Relaxed crystal structures

Li2Nd2Si3 (Cmcm), relaxed in PBE:
{"group": "Cmcm", "cell": {"a": 4.406, "b": 18.513, "c": 6.818}, "sites": [["Nd", "4c", 0, 0.4479, 0.25], ["Nd", "4c", 0, 0.658, 0.25], ["Si", "8f", 0, 0.058, 0.0747], ["Si", "4c", 0, 0.2801, 0.25], ["Li", "8f", 0, 0.1885, 0.5612]]}

NdMg2Si2 (P4/mmm), relaxed in PBE:
{"group": "P4/mmm", "cell": {"a": 4.26, "c": 5.805}, "sites": [["Nd", "1a", 0, 0, 0], ["Mg", "2e", 0, 0.5, 0.5], ["Si", "2h", 0.5, 0.5, 0.1986]]}

NdAl2Si2 (P-3m1), relaxed in PBE:
{"group": "P-3m1", "cell": {"a": 4.232, "c": 6.821}, "sites": [["Nd", "1a", 0, 0, 0], ["Al", "2d", "1/3", "2/3", 0.6409], ["Si", "2d", "1/3", "2/3", 0.2687]]}

Sc3MnSi3 (C2/m), relaxed in PBE:
{"group": "C2/m", "cell": {"a": 10.057, "b": 3.956, "c": 12.906, "beta": 110.3}, "sites": [["Sc", "4i", 0.0177, 0, 0.3767], ["Sc", "4i", 0.2421, 0, 0.23], ["Sc", "4i", 0.8972, 0, 0.079], ["Mn", "4i", 0.2575, 0, 0.5898], ["Si", "4i", 0.3712, 0, 0.4562], ["Si", "4i", 0.5418, 0, 0.2365], ["Si", "4i", 0.616, 0, 0.0751]]}

Sc5MnSi2 (Cmcm), relaxed in PBE:
{"group": "Cmcm", "cell": {"a": 14.007, "b": 7.772, "c": 5.801}, "sites": [["Sc", "8e", 0.3305, 0, 0], ["Sc", "4c", 0, 0.2615, 0.25], ["Sc", "8g", 0.1232, 0.8648, 0.25], ["Mn", "4c", 0, 0.5938, 0.25], ["Si", "8g", 0.1947, 0.1904, 0.25]]}

Li2NdSi2 (P4/mmm), relaxed in PBE:
{"group": "P4/mmm", "cell": {"a": 4.11, "c": 5.77}, "sites": [["Nd", "1a", 0, 0, 0], ["Li", "2e", 0, 0.5, 0.5], ["Si", "2h", 0.5, 0.5, 0.2037]]}

Sc4MnSi4 (C2/m), relaxed in PBE:
{"group": "C2/m", "cell": {"a": 10.002, "b": 3.977, "c": 16.36, "beta": 105.57}, "sites": [["Sc", "4i", 0.0312, 0, 0.4058], ["Sc", "4i", 0.2699, 0, 0.293], ["Sc", "4i", 0.9415, 0, 0.1762], ["Sc", "4i", 0.1654, 0, 0.0574], ["Mn", "4i", 0.2473, 0, 0.5696], ["Si", "4i", 0.3753, 0, 0.4664], ["Si", "4i", 0.5678, 0, 0.2977], ["Si", "4i", 0.6595, 0, 0.1747], ["Si", "4i", 0.4453, 0, 0.0589]]}

Sc3MnSi6 (Cmcm), relaxed in PBE:
{"group": "Cmcm", "cell": {"a": 11.594, "b": 14.605, "c": 3.848}, "sites": [["Sc", "4c", 0, 0.095, 0.25], ["Sc", "8g", 0.3394, 0.1041, 0.25], ["Mn", "4c", 0, 0.2977, 0.25], ["Si", "4c", 0, 0.4515, 0.25], ["Si", "8g", 0.3301, 0.4447, 0.25], ["Si", "4c", 0, 0.7712, 0.25], ["Si", "8g", 0.3168, 0.7451, 0.25]]}

Nd2ScSi2 (P4/mbm), relaxed in PBE:
{"group": "P4/mbm", "cell": {"a": 7.387, "c": 4.418}, "sites": [["Sc", "2a", 0, 0, 0], ["Nd", "4h", 0.1777, 0.6777, 0.5], ["Si", "4g", 0.3819, 0.8819, 0]]}

Sc5MnSi4 (C2/m), relaxed in PBE:
{"group": "C2/m", "cell": {"a": 10.033, "b": 4.04, "c": 17.934, "beta": 94.58}, "sites": [["Sc", "4i", 0.5611, 0, 0.418], ["Sc", "4i", 0.8335, 0, 0.3165], ["Sc", "4i", 0.5514, 0, 0.2144], ["Sc", "4i", 0.8435, 0, 0.1333], ["Sc", "4i", 0.1357, 0, 0.0527], ["Mn", "4i", 0.7252, 0, 0.561], ["Si", "4i", 0.8856, 0, 0.4698], ["Si", "4i", 0.1277, 0, 0.323], ["Si", "4i", 0.2476, 0, 0.2108], ["Si", "4i", 0.435, 0, 0.0543]]}

Sc5MnSi4 (C2/m), relaxed in PBE:
{"group": "C2/m", "cell": {"a": 10.087, "b": 3.972, "c": 18.248, "beta": 95.21}, "sites": [["Sc", "4i", 0.4146, 0, 0.4181], ["Sc", "4i", 0.1091, 0, 0.3207], ["Sc", "4i", 0.367, 0, 0.2178], ["Sc", "4i", 0.0763, 0, 0.1154], ["Sc", "4i", 0.3599, 0, 0.0279], ["Mn", "4i", 0.2926, 0, 0.5601], ["Si", "4i", 0.1045, 0, 0.4712], ["Si", "4i", 0.8134, 0, 0.3243], ["Si", "4i", 0.6459, 0, 0.218], ["Si", "4i", 0.7806, 0, 0.1144]]}

Sc3MnSi6 (Cmcm), relaxed in PBE:
{"group": "Cmcm", "cell": {"a": 3.994, "b": 14.328, "c": 11.334}, "sites": [["Sc", "4c", 0, 0.1006, 0.25], ["Sc", "8f", 0, 0.1002, 0.5923], ["Mn", "4c", 0, 0.2987, 0.25], ["Si", "4c", 0, 0.4571, 0.25], ["Si", "8f", 0, 0.4391, 0.5796], ["Si", "4c", 0, 0.7344, 0.25], ["Si", "8f", 0, 0.749, 0.5628]]}
